Relaxed point defects in Cs3VO5 (P212121)

Each is one defect in a periodic cell, named by the atoms that it adds and removes. Nearby atoms may have rearranged, and its site needn't be the most stable one. Unless it was free, the lattice is the bulk crystal's, which may come from another functional.

V in place of one Cs atom (Cs23O40V9, charge -3, atomic moments summing to 2.1 μB), loosely relaxed in r2SCAN:
72
Lattice="0 9.3469 -6.7686 0 9.3469 6.7686 12.9107 0 0" pbc="T T T"
O 12.122 8.334 -6.019
O 3.828 7.384 -5.109
Cs 1.095 6.593 -4.126
O 9.384 10.966 -4.135
O 1.193 10.057 -3.973
V 7.722 11.876 -3.604
Cs 4.345 9.676 -3.488
Cs 5.025 4.687 -3.392
Cs 10.898 13.686 -3.31
Cs 11.38 9.061 -3.168
V 1.156 11.578 -3.207
Cs 7.628 7.69 -2.938
O 2.865 12.322 -2.692
O 7.794 13.319 -2.69
O 8.002 3.592 -2.58
O 7.183 10.531 -2.561
O 12.696 11.605 -2.144
O 10.154 6.596 -1.766
O 2.522 11.275 -1.691
O 10.252 15.979 -1.657
O 0.025 6.841 -1.397
O 0.07 16.196 -1.388
O 5.587 6.518 -1.157
O 9.931 7.686 -0.78
O 5.591 14.891 -0.717
O 9.918 17.055 -0.682
Cs 5.293 11.971 -0.621
Cs 1.743 4.276 -0.464
Cs 1.461 13.795 -0.397
V 11.593 6.825 -0.288
V 11.671 16.342 -0.251
Cs 1.874 8.94 -0.166
O 5.022 9.014 -0.145
Cs 8.176 4.995 0.048
Cs 7.796 0.464 0.06
Cs 8.413 14.394 0.221
V 5.174 16.284 0.202
V 5.159 7.359 0.283
Cs 8.002 9.591 0.328
O 3.411 2.082 0.514
O 11.502 5.293 0.481
Cs 11.803 11.094 0.524
Cs 11.799 2.033 0.571
V 5.026 2.6 0.629
O 3.522 6.443 0.655
O 11.628 14.959 0.735
O 3.523 15.522 0.846
O 11.985 8.013 0.929
O 6.567 16.57 1.175
O 6.476 7.133 1.373
O 9.252 12.126 1.644
O 9.095 2.718 1.671
O 3.672 7.426 1.769
O 6.346 2.762 1.888
O 6.542 11.86 2.054
O 0.614 12.815 2.202
O 0.782 3.467 2.411
Cs 1.008 6.487 2.601
O 1.3 10.096 2.57
O 9.689 11.043 2.559
V 7.911 11.636 3.099
Cs 4.766 5.063 3.205
Cs 4.597 9.834 3.224
V 1.252 11.655 3.308
Cs 11.034 13.636 3.606
Cs 11.482 9.138 3.746
O 2.812 12.16 3.807
O 7.598 10.153 3.935
Cs 7.576 7.227 4.055
O 0.171 11.577 4.672
O 4.994 8.187 5.844
Cs 2.018 9.102 6.438

V in place of one O atom (Cs24O39V9, charge +1, atomic moments summing to 1.7 μB), loosely relaxed in r2SCAN:
72
Lattice="0 9.3469 -6.7686 0 9.3469 6.7686 12.9107 0 0" pbc="T T T"
Cs 7.812 9.681 -6.387
O 12.829 8.761 -5.426
O 6.413 11.929 -4.57
O 9.54 11.19 -4.08
V 0.852 9.517 -4.011
Cs 1.368 6.01 -3.705
Cs 4.768 9.564 -3.708
V 7.792 11.804 -3.536
O 2.099 8.706 -3.278
V 1.491 11.937 -3.254
Cs 10.977 13.742 -3.236
Cs 10.653 8.807 -3.103
O 0.078 10.759 -2.888
O 7.779 3.934 -2.849
Cs 7.436 7.184 -2.647
O 7.489 10.408 -2.565
O 7.912 13.164 -2.536
O 2.852 11.984 -2.214
O 10.134 6.436 -1.499
O 12.872 6.782 -1.169
O 5.878 15.13 -1
O 12.899 16.517 -0.98
O 5.508 5.807 -0.894
Cs 5.402 12.094 -0.757
Cs 5.341 2.846 -0.688
O 5.155 8.539 -0.695
O 9.849 7.551 -0.56
O 10.16 16.903 -0.577
Cs 1.972 8.998 -0.372
Cs 1.302 13.9 -0.342
Cs 1.553 4.382 -0.225
V 11.558 6.804 -0.079
O 10.546 18.198 0.025
V 5.303 16.357 0.067
V 5.147 7.098 0.198
Cs 8.257 5.042 0.263
Cs 7.921 9.573 0.305
Cs 8.471 14.44 0.271
O 3.615 15.486 0.317
V 11.885 16.883 0.314
Cs 11.618 2.229 0.515
Cs 11.713 10.909 0.474
O 3.422 6.409 0.674
O 11.494 5.343 0.786
O 11.919 8.065 1.049
O 6.464 7.117 1.304
O 11.695 15.562 1.329
O 6.528 16.459 1.28
O 3.768 16.559 1.335
O 3.767 7.496 1.625
O 9.187 12.084 1.649
O 9.089 2.905 1.764
O 6.442 11.792 1.985
O 0.624 12.507 2.154
O 1.013 4.01 2.703
O 9.44 11.025 2.66
Cs 1.138 6.925 2.776
O 1.301 9.944 2.871
Cs 4.985 14.208 2.866
Cs 4.554 9.809 3.034
Cs 4.712 4.882 3.088
V 7.742 11.79 3.109
V 1.177 11.529 3.468
Cs 10.932 13.626 3.579
O 2.761 12.551 3.796
Cs 11.298 9.168 3.853
Cs 7.53 7.483 3.992
O 7.318 10.578 4.252
O 12.845 11.625 4.636
O 2.731 11.471 4.817
O 5.263 8.453 5.937
Cs 2.299 9.023 6.19

V in place of one O atom (Cs24O39V9, charge -1, atomic moments summing to 2.7 μB), loosely relaxed in r2SCAN:
72
Lattice="0 9.3469 -6.7686 0 9.3469 6.7686 12.9107 0 0" pbc="T T T"
Cs 7.931 9.667 -6.362
O 11.976 8.233 -5.805
O 3.777 7.323 -5.204
O 6.468 11.845 -4.616
O 0.956 12.084 -4.61
O 9.523 11.068 -4.052
Cs 1.121 6.536 -4.013
V 2.616 12.831 -4.044
Cs 4.627 9.573 -3.586
O 1.439 9.369 -3.462
V 7.801 11.747 -3.53
Cs 11.139 13.615 -3.162
Cs 11.223 8.945 -3.009
V 1.169 11.014 -3.043
O 7.759 4.032 -2.839
Cs 7.59 7.287 -2.713
O 7.84 13.13 -2.551
O 7.431 10.392 -2.536
O 2.798 11.762 -2.403
O 12.79 11.367 -1.925
O 10.215 6.476 -1.55
O 10.248 15.985 -1.648
O 0.019 6.838 -1.244
O 0.071 16.327 -1.232
O 5.721 15.295 -1.005
O 5.581 5.864 -0.949
Cs 5.303 12.129 -0.771
O 5.216 8.648 -0.747
O 9.916 17.06 -0.671
O 9.893 7.557 -0.582
Cs 5.206 2.821 -0.549
Cs 1.425 13.701 -0.459
Cs 1.506 4.453 -0.393
Cs 1.981 8.989 -0.314
V 11.628 16.329 -0.169
V 11.627 6.866 -0.121
V 5.225 7.178 0.14
Cs 1.903 18.468 0.082
Cs 8.334 5.004 0.198
Cs 8.399 14.417 0.19
V 5.227 16.473 0.154
Cs 7.968 9.634 0.288
Cs 11.646 1.936 0.53
O 3.55 15.62 0.534
O 3.505 6.474 0.644
Cs 11.773 11.17 0.701
O 11.579 14.858 0.679
O 11.641 5.419 0.772
O 12.011 8.158 0.959
O 6.578 7.205 1.262
O 6.519 16.507 1.295
O 3.836 7.567 1.595
O 9.107 12.092 1.724
O 9.172 2.84 1.805
O 6.353 11.828 2.067
O 0.858 12.82 2.4
O 1.27 10.1 2.694
O 9.358 11.035 2.739
Cs 1.229 6.97 2.769
Cs 5.27 5.127 2.967
Cs 4.882 14.276 3.03
Cs 4.503 9.761 3.231
V 7.677 11.858 3.174
V 1.226 11.577 3.542
Cs 10.948 13.668 3.525
Cs 11.345 9.118 3.755
Cs 7.654 7.688 4.011
O 2.94 12.314 4.033
O 7.272 10.687 4.382
O 12.776 11.574 4.607
O 2.596 11.255 5.018
O 5.151 8.628 6.133

V in place of one O atom (Cs24O39V9, charge -3, atomic moments summing to 2.8 μB), relaxed in r2SCAN:
72
Lattice="0 9.3469 -6.7686 0 9.3469 6.7686 12.9107 0 0" pbc="T T T"
Cs 7.863 9.623 -6.467
O 12.167 8.223 -5.928
O 3.737 7.409 -5.233
V 1.54 10.992 -5.129
O 6.389 11.507 -4.632
Cs 1.096 6.644 -4.042
O 9.12 10.223 -3.914
Cs 5.103 5.028 -3.632
V 7.871 11.547 -3.633
Cs 4.615 9.612 -3.445
Cs 10.698 13.671 -3.213
Cs 11.481 9.169 -3.081
Cs 7.896 7.828 -2.994
V 1.384 11.789 -2.824
O 7.822 3.797 -2.658
O 7.958 12.919 -2.488
O 7.107 10.425 -2.318
O 3.079 12.6 -2.303
O 12.769 11.719 -2.038
O 10.351 6.654 -1.665
O 10.199 15.997 -1.618
O 2.783 11.379 -1.5
O 0.162 6.948 -1.275
O 0.02 16.085 -1.332
O 5.655 15.204 -1.015
O 5.42 5.711 -0.759
O 10.028 7.709 -0.669
Cs 5.561 12.157 -0.716
O 4.941 8.448 -0.589
O 9.926 17.074 -0.627
Cs 5.301 2.651 -0.534
Cs 1.53 4.443 -0.5
V 11.722 6.928 -0.195
V 11.634 16.272 -0.179
Cs 1.427 13.76 -0.144
Cs 8.316 5.161 0.032
Cs 1.954 9.01 -0.042
V 5.202 16.413 0.12
Cs 8.437 14.354 0.151
V 5.084 7.026 0.303
Cs 7.902 9.572 0.28
Cs 11.069 2.007 0.592
O 11.682 5.431 0.616
O 3.558 15.587 0.627
Cs 11.777 11.193 0.683
O 3.372 6.319 0.818
O 11.525 14.856 0.775
O 12.089 8.145 0.978
O 6.502 16.445 1.239
O 6.467 7.133 1.329
O 9.136 12.043 1.738
O 8.82 3.156 1.805
O 3.76 7.347 1.819
O 6.398 11.87 2.091
O 1.273 3.401 2.283
O 0.756 12.91 2.538
Cs 1.061 6.297 2.736
O 1.246 10.12 2.715
O 9.463 10.972 2.719
Cs 5.162 4.668 2.942
Cs 4.514 9.8 3.091
V 7.733 11.728 3.175
V 1.227 11.601 3.605
Cs 10.962 13.627 3.613
Cs 11.478 9.064 3.776
Cs 7.539 7.426 4.026
O 2.994 12.367 3.977
O 7.285 10.42 4.21
O 12.837 11.508 4.774
O 2.707 11.29 4.968
O 5.104 8.521 6.015
Cs 1.977 8.752 6.112

V in place of one O atom (Cs24O39V9, charge +2, atomic moments summing to 0.9 μB), loosely relaxed in r2SCAN:
72
Lattice="0 9.3469 -6.7686 0 9.3469 6.7686 12.9107 0 0" pbc="T T T"
Cs 7.802 9.67 -6.387
O 12.848 8.838 -5.38
O 6.381 11.85 -4.551
O 9.567 11.252 -4.104
V 0.881 9.543 -4.016
Cs 1.424 5.991 -3.678
Cs 4.833 9.476 -3.677
V 7.781 11.764 -3.544
O 2.083 8.711 -3.28
Cs 10.811 13.869 -3.306
V 1.397 11.904 -3.244
Cs 10.601 8.881 -3.061
O 7.781 3.933 -2.848
O 0.109 10.754 -2.752
Cs 7.456 7.118 -2.653
O 7.556 10.338 -2.594
O 7.859 13.115 -2.527
O 2.818 12.034 -2.347
O 10.166 6.468 -1.499
O 12.905 6.805 -1.193
O 5.834 15.106 -0.971
O 5.492 5.821 -0.9
O 0.032 16.54 -0.931
Cs 5.392 12.059 -0.774
Cs 5.362 2.861 -0.715
O 5.117 8.559 -0.675
O 9.888 7.564 -0.535
O 10.213 16.878 -0.52
Cs 1.57 4.386 -0.281
Cs 1.952 8.956 -0.298
Cs 1.304 13.902 -0.32
V 11.6 6.807 -0.09
V 5.274 16.355 0.073
O 10.554 18.178 0.087
Cs 8.251 5.086 0.231
V 5.135 7.105 0.199
Cs 7.913 9.556 0.308
Cs 8.398 14.407 0.281
O 3.56 15.528 0.332
V 11.915 16.887 0.347
Cs 11.535 2.299 0.439
Cs 11.679 10.888 0.512
O 3.42 6.392 0.694
O 11.545 5.331 0.752
O 11.982 8.042 1.059
O 6.455 7.122 1.303
O 6.501 16.468 1.285
O 3.744 16.596 1.349
O 11.797 15.588 1.381
O 3.763 7.479 1.645
O 9.032 2.934 1.746
O 9.202 12.082 1.667
O 6.462 11.808 1.958
O 0.656 12.488 2.112
O 0.902 3.889 2.635
O 9.455 11.027 2.681
Cs 1.165 6.892 2.794
O 1.304 9.922 2.871
Cs 5.004 14.205 2.855
Cs 4.564 9.823 2.987
Cs 4.826 4.895 3.084
V 7.747 11.793 3.101
V 1.187 11.519 3.443
Cs 10.937 13.642 3.58
O 2.764 12.551 3.778
Cs 11.314 9.161 3.868
Cs 7.48 7.533 3.999
O 7.304 10.578 4.236
O 12.85 11.634 4.602
O 2.738 11.469 4.793
O 5.254 8.441 5.928
Cs 2.341 9.039 6.135

O in place of one Cs atom (Cs23O41V8, charge -1), loosely relaxed in r2SCAN:
72
Lattice="0 9.3469 -6.7686 0 9.3469 6.7686 12.9107 0 0" pbc="T T T"
Cs 7.62 9.756 -6.393
O 12.056 8.222 -5.833
O 3.745 7.397 -5.055
O 6.374 11.783 -4.482
O 1.302 10.128 -4.063
Cs 1.092 6.579 -4.028
O 9.434 11.05 -4.034
V 7.744 11.774 -3.459
Cs 4.553 9.635 -3.438
V 1.253 11.583 -3.198
Cs 10.95 13.709 -3.188
Cs 11.389 9.093 -3.028
Cs 7.723 7.444 -2.825
O 2.967 12.28 -2.687
O 7.812 13.229 -2.584
O 7.424 10.482 -2.358
O 12.807 11.578 -2.134
O 2.608 11.224 -1.708
O 10.241 6.509 -1.587
O 10.195 16.008 -1.596
O 0.073 6.906 -1.26
O 0.027 16.312 -1.312
O 5.54 6.351 -1.107
O 5.507 15.013 -0.79
O 9.964 7.634 -0.657
Cs 5.344 12.029 -0.616
O 9.911 17.076 -0.597
Cs 1.485 13.796 -0.383
Cs 1.64 4.407 -0.339
V 11.654 6.874 -0.164
O 5.094 8.916 -0.248
V 11.634 16.33 -0.185
Cs 1.95 18.374 -0.161
Cs 1.915 9.001 -0.083
Cs 8.002 4.756 -0.029
V 5.109 16.331 0.243
V 5.18 7.304 0.278
Cs 8.37 14.44 0.282
Cs 8.035 9.553 0.422
Cs 11.736 2.001 0.645
Cs 11.79 11.228 0.607
O 11.663 5.413 0.696
O 3.531 6.448 0.696
O 11.613 14.865 0.664
O 3.401 15.635 0.784
O 12.009 8.134 0.965
O 6.511 7.064 1.336
O 6.452 16.465 1.312
O 9.178 12.165 1.569
O 9.079 2.802 1.799
O 3.764 7.428 1.792
O 6.499 11.792 2.069
O 0.767 12.813 2.386
O 0.911 3.513 2.466
O 9.386 11.153 2.609
Cs 1.06 6.627 2.737
O 1.161 10.099 2.714
Cs 4.86 4.826 2.975
V 7.763 11.916 3.183
Cs 4.94 14.197 3.238
Cs 4.531 9.818 3.361
V 1.136 11.578 3.545
Cs 10.997 13.726 3.483
Cs 11.25 9.139 3.739
O 8.009 13.497 3.738
O 2.834 12.339 3.973
Cs 7.46 7.239 4.12
O 7.746 10.381 4.292
O 12.71 11.611 4.633
O 6.755 11.381 4.768
O 2.516 11.293 4.974
O 5.044 8.359 6.031

O in place of one Cs atom (Cs23O41V8, charge -2, atomic moments summing to 0.9 μB), loosely relaxed in r2SCAN:
72
Lattice="0 9.3469 -6.7686 0 9.3469 6.7686 12.9107 0 0" pbc="T T T"
O 12.049 8.236 -5.831
O 3.716 7.402 -5.056
O 6.358 11.771 -4.485
O 1.284 10.119 -4.058
O 9.427 11.05 -4.056
Cs 1.078 6.542 -4.014
V 7.737 11.769 -3.473
Cs 4.574 9.617 -3.406
V 1.233 11.578 -3.198
Cs 10.917 13.711 -3.19
Cs 11.365 9.094 -3.019
Cs 7.718 7.385 -2.827
O 2.941 12.28 -2.679
O 7.807 13.229 -2.609
O 7.432 10.488 -2.364
O 12.781 11.586 -2.142
O 2.579 11.222 -1.703
O 10.276 6.524 -1.564
O 10.194 15.983 -1.561
O 0.023 16.306 -1.297
O 0.097 6.911 -1.237
O 5.498 6.318 -1.091
O 5.474 15.034 -0.798
O 9.995 7.64 -0.624
Cs 5.338 12.038 -0.609
O 9.902 17.056 -0.569
Cs 1.468 13.78 -0.357
Cs 1.666 4.401 -0.34
O 5.075 8.892 -0.266
Cs 7.927 4.659 -0.174
V 11.633 16.327 -0.167
Cs 1.942 18.372 -0.166
V 11.677 6.856 -0.143
Cs 1.926 9.001 -0.053
V 5.075 16.351 0.237
Cs 7.582 0.454 0.309
V 5.17 7.288 0.281
Cs 8.313 14.393 0.351
Cs 8.012 9.592 0.461
Cs 11.825 11.186 0.627
Cs 11.731 2.008 0.654
O 11.693 5.386 0.701
O 3.517 6.448 0.73
O 11.639 14.875 0.696
O 3.367 15.645 0.777
O 12.034 8.101 1.003
O 6.506 7.051 1.331
O 6.423 16.515 1.289
O 9.304 12.111 1.541
O 9.072 2.808 1.778
O 3.766 7.443 1.813
O 6.496 11.907 1.935
O 0.787 12.795 2.393
O 0.904 3.509 2.462
O 9.513 11.104 2.598
O 1.159 10.085 2.737
Cs 1.071 6.638 2.759
Cs 4.882 4.832 2.997
V 7.834 11.964 3.125
Cs 5.013 14.125 3.202
Cs 4.659 9.933 3.333
Cs 10.959 13.7 3.488
V 1.146 11.568 3.561
O 7.971 13.677 3.62
Cs 11.238 9.142 3.78
O 2.832 12.337 3.999
Cs 7.464 7.248 4.147
O 7.666 10.361 4.234
O 12.736 11.612 4.667
O 6.806 11.452 4.779
O 2.531 11.274 4.987
O 4.982 8.373 6.025

O in place of one V atom (Cs24O41V7, charge +1), loosely relaxed in r2SCAN:
72
Lattice="0 9.3469 -6.7686 0 9.3469 6.7686 12.9107 0 0" pbc="T T T"
Cs 7.918 9.613 -6.374
O 12.176 8.144 -5.796
O 3.72 7.445 -5.125
O 6.37 11.809 -4.639
O 0.655 12.773 -4.284
O 1.13 10.494 -4.164
Cs 1.119 6.386 -4.055
O 9.442 11.063 -3.977
Cs 4.552 9.682 -3.551
O 1.025 11.69 -3.47
V 7.697 11.777 -3.54
Cs 10.85 13.752 -3.172
Cs 11.394 9.024 -3.073
O 7.826 3.889 -2.72
Cs 7.563 7.419 -2.678
O 2.954 12.161 -2.582
O 7.732 13.219 -2.648
O 7.31 10.505 -2.446
O 0.203 11.559 -2.325
O 10.277 6.561 -1.631
O 2.891 11.362 -1.565
O 10.235 16.023 -1.563
O 0.094 6.872 -1.308
O 0.069 16.284 -1.331
O 5.582 5.787 -0.899
O 5.602 15.219 -0.876
Cs 5.349 2.732 -0.685
O 9.96 7.626 -0.651
O 5.155 8.497 -0.647
Cs 5.609 12.202 -0.569
O 10.003 17.091 -0.555
Cs 1.514 13.815 -0.456
Cs 1.506 4.366 -0.385
V 11.687 6.91 -0.198
Cs 1.96 8.932 -0.192
V 11.707 16.29 -0.177
Cs 1.928 18.358 -0.237
Cs 8.385 5.015 0.176
V 5.188 7.039 0.214
V 5.164 16.477 0.218
Cs 8.438 14.528 0.317
Cs 7.971 9.511 0.413
Cs 11.646 1.852 0.552
Cs 11.784 11.277 0.57
O 11.667 14.798 0.631
O 3.448 15.726 0.65
O 11.681 5.477 0.714
O 3.458 6.311 0.673
O 12.078 8.208 0.865
O 6.504 7.055 1.326
O 6.46 16.526 1.349
O 3.782 7.371 1.658
O 9.108 12.112 1.677
O 9.104 2.763 1.799
O 6.397 11.792 2.145
O 0.809 12.724 2.337
Cs 1.091 6.685 2.704
O 1.299 10.035 2.711
O 9.46 11.056 2.658
Cs 4.965 14.278 3.039
Cs 4.931 4.917 3.081
Cs 4.547 9.708 3.166
V 7.755 11.772 3.198
V 1.232 11.529 3.508
Cs 10.97 13.631 3.544
Cs 11.346 9.095 3.703
O 2.914 12.343 3.963
Cs 7.541 7.433 4.088
O 7.412 10.509 4.316
O 12.835 11.549 4.626
O 2.664 11.274 4.957
O 5.121 8.58 6.113

O in place of one V atom (Cs24O41V7, charge -1), loosely relaxed in r2SCAN:
72
Lattice="0 9.3469 -6.7686 0 9.3469 6.7686 12.9107 0 0" pbc="T T T"
Cs 7.943 9.58 -6.356
O 12.166 8.044 -5.804
O 3.729 7.4 -5.081
O 6.391 11.748 -4.647
Cs 1.115 6.243 -4.178
O 0.986 10.518 -4.211
O 9.405 11.031 -4.069
V 7.717 11.776 -3.557
Cs 4.259 9.908 -3.442
O 0.913 11.723 -3.417
Cs 10.864 13.794 -3.286
Cs 11.415 9.04 -3.125
Cs 7.463 7.55 -2.675
O 7.796 13.265 -2.738
O 7.856 3.783 -2.57
O 12.696 11.601 -2.461
O 7.391 10.548 -2.396
O 3.569 12.349 -2.242
O 10.205 6.558 -1.678
O 10.201 16.029 -1.626
O 0.044 6.866 -1.39
O 0.045 16.301 -1.389
O 3.123 11.329 -1.265
O 5.634 15.341 -0.918
O 5.568 5.674 -0.815
Cs 1.6 13.632 -0.816
O 9.91 7.654 -0.719
O 5.205 8.39 -0.74
Cs 5.333 2.66 -0.617
O 10.02 17.09 -0.601
Cs 5.628 12.243 -0.5
Cs 1.482 4.383 -0.312
V 11.643 6.945 -0.278
Cs 2.006 9.089 -0.276
V 11.695 16.244 -0.231
Cs 1.907 18.356 -0.132
Cs 8.375 5.026 0.198
V 5.192 7.005 0.221
Cs 8.442 14.528 0.25
V 5.171 16.511 0.249
Cs 7.96 9.539 0.419
Cs 11.77 11.373 0.445
O 11.613 14.725 0.529
Cs 11.703 1.88 0.634
O 11.63 5.528 0.658
O 3.431 6.347 0.677
O 3.491 15.693 0.656
O 12.036 8.254 0.775
O 6.536 7.084 1.303
O 6.486 16.492 1.368
O 3.807 7.418 1.637
O 9.097 2.755 1.716
O 9.024 12.148 1.714
O 6.337 11.741 2.34
O 0.76 12.639 2.365
O 0.63 3.504 2.466
Cs 1.083 6.732 2.643
O 9.458 11.058 2.626
O 1.298 9.969 2.837
Cs 4.84 4.813 3.089
Cs 4.963 14.27 3.091
Cs 4.481 9.671 3.235
V 7.763 11.708 3.284
V 1.201 11.494 3.572
Cs 10.949 13.612 3.56
Cs 11.304 9.103 3.663
Cs 7.509 7.363 4.042
O 2.864 12.343 4.014
O 7.507 10.385 4.357
O 12.797 11.533 4.681
O 2.633 11.289 5.039
O 5.102 8.662 6.215

O in place of one V atom (Cs24O41V7, charge -2, atomic moments summing to 0.9 μB), loosely relaxed in r2SCAN:
72
Lattice="0 9.3469 -6.7686 0 9.3469 6.7686 12.9107 0 0" pbc="T T T"
Cs 7.991 9.59 -6.343
O 3.763 7.376 -5.064
O 1.413 10.79 -4.855
O 6.381 11.812 -4.639
Cs 1.071 6.31 -4.292
O 9.341 10.997 -4.034
O 1.212 11.852 -3.937
Cs 4.968 4.971 -3.587
Cs 4.271 9.929 -3.49
V 7.69 11.817 -3.527
Cs 11.747 9.296 -3.097
Cs 11.02 13.555 -3.134
Cs 7.516 7.638 -2.698
O 7.782 13.308 -2.714
O 7.776 3.769 -2.472
O 7.295 10.607 -2.367
O 3.557 12.33 -2.207
O 10.182 6.687 -1.789
O 12.153 11.551 -1.641
O 10.217 15.944 -1.641
O 0.044 6.953 -1.46
O 0.033 16.178 -1.354
O 3.197 11.28 -1.258
O 5.663 15.406 -0.968
O 5.194 8.338 -0.799
Cs 1.347 13.36 -0.824
O 5.544 5.619 -0.733
O 9.944 7.687 -0.712
O 9.938 17.043 -0.676
Cs 5.255 2.609 -0.535
Cs 1.576 4.476 -0.543
O 5.122 18.048 -0.463
V 11.638 6.863 -0.354
Cs 5.591 12.366 -0.444
Cs 1.935 18.278 -0.262
Cs 1.927 9.126 -0.226
V 11.651 16.289 -0.226
Cs 8.375 5.045 0.231
V 5.175 7.004 0.227
O 11.58 5.297 0.294
Cs 8.516 14.453 0.262
V 5.221 16.516 0.267
Cs 7.923 9.606 0.387
Cs 11.746 2.044 0.568
O 3.395 6.385 0.673
O 11.545 14.898 0.737
O 3.579 15.647 0.683
Cs 11.688 11.16 0.796
O 12.12 17.583 0.802
O 12.031 7.94 0.934
O 6.518 7.136 1.31
O 6.542 16.446 1.375
O 3.79 7.45 1.629
O 9.093 2.752 1.766
O 8.99 12.095 1.876
O 0.765 3.678 2.152
O 6.284 11.764 2.37
O 0.815 12.745 2.432
Cs 1.102 6.582 2.66
O 1.293 10.022 2.718
O 9.335 10.967 2.783
Cs 4.769 4.818 3.089
Cs 4.51 9.634 3.269
V 7.667 11.696 3.377
V 1.238 11.504 3.539
Cs 11.361 9.014 3.733
Cs 10.937 13.611 3.655
O 2.973 12.253 3.94
Cs 7.571 7.329 4.015
O 7.327 10.383 4.439
O 12.811 11.475 4.628
O 2.631 11.252 4.984
